Relaxed structures from a DFT study of gaseous In(EtCp)Me2; name: (ethylcyclopentadienyl)dimethylindium

They can include metastable forms and fragments. An ion may have rearranged or come apart. Learned potentials proposed many of the starting structures.

The neutral form of In(EtCp)Me2 (9 C, 15 H and 1 In atoms, singlet), relaxed in ωB97X-D3(BJ):
25
pbc="F F F"
In -1.194 -0.84 0.115
C 2.061 -0.645 0.216
C 1.371 0.567 0.403
C 1.601 1.861 -0.335
C 0.413 2.277 -1.211
C 0.366 0.346 1.391
C 0.463 -1.047 1.81
C 1.512 -1.632 1.061
H 2.856 -0.805 -0.517
H 1.818 2.667 0.388
H 2.502 1.757 -0.961
H 0.195 1.504 -1.966
H 0.609 3.223 -1.739
H -0.495 2.419 -0.601
H -0.197 1.121 1.917
H -0.041 -1.484 2.675
H 1.832 -2.674 1.127
C -0.606 -1.44 -1.839
H 0.484 -1.362 -1.937
H -1.088 -0.8 -2.594
H -0.912 -2.48 -2.026
C -3.125 -0.658 1.033
H -3.022 -0.374 2.091
H -3.677 -1.609 0.977
H -3.727 0.11 0.522

The cation of In(EtCp)Me2 (9 C, 15 H and 1 In atoms, charge +1, doublet), relaxed in ωB97X-D3(BJ):
25
pbc="F F F"
In -1.386 -0.743 -0.225
C 2.262 -0.605 0.177
C 1.291 0.466 0.311
C 1.279 1.745 -0.457
C -0.122 2.195 -0.883
C 0.341 0.071 1.319
C 0.794 -1.171 1.835
C 1.963 -1.588 1.085
H 3.077 -0.611 -0.549
H 1.732 2.52 0.19
H 1.944 1.656 -1.329
H -0.571 1.482 -1.601
H -0.083 3.162 -1.405
H -0.798 2.32 -0.023
H -0.331 0.753 1.846
H 0.359 -1.708 2.682
H 2.498 -2.528 1.231
C -0.374 -1.767 -1.753
H 0.378 -2.439 -1.318
H 0.139 -1.048 -2.409
H -1.084 -2.352 -2.354
C -3.101 -0.049 0.768
H -3.128 -0.466 1.786
H -4.017 -0.342 0.236
H -3.064 1.048 0.841

The anion of In(EtCp)Me2 (9 C, 15 H and 1 In atoms, charge -1, doublet), relaxed in ωB97X-D3(BJ):
25
pbc="F F F"
In -1.336 -1.805 0.337
C 2.112 -0.551 0.224
C 1.317 0.61 0.475
C 1.439 1.939 -0.23
C 0.537 2.067 -1.465
C 0.352 0.271 1.429
C 0.508 -1.124 1.761
C 1.64 -1.602 1.014
H 2.926 -0.61 -0.506
H 1.195 2.754 0.477
H 2.49 2.099 -0.53
H 0.782 1.294 -2.21
H 0.637 3.058 -1.945
H -0.519 1.92 -1.187
H -0.4 0.944 1.851
H 0.112 -1.597 2.664
H 2.037 -2.619 1.048
C -0.803 -1.402 -1.754
H 0.267 -1.148 -1.796
H -1.389 -0.554 -2.149
H -0.987 -2.285 -2.388
C -3.013 -0.581 1.118
H -2.962 -0.504 2.218
H -3.993 -1.011 0.848
H -2.949 0.438 0.695
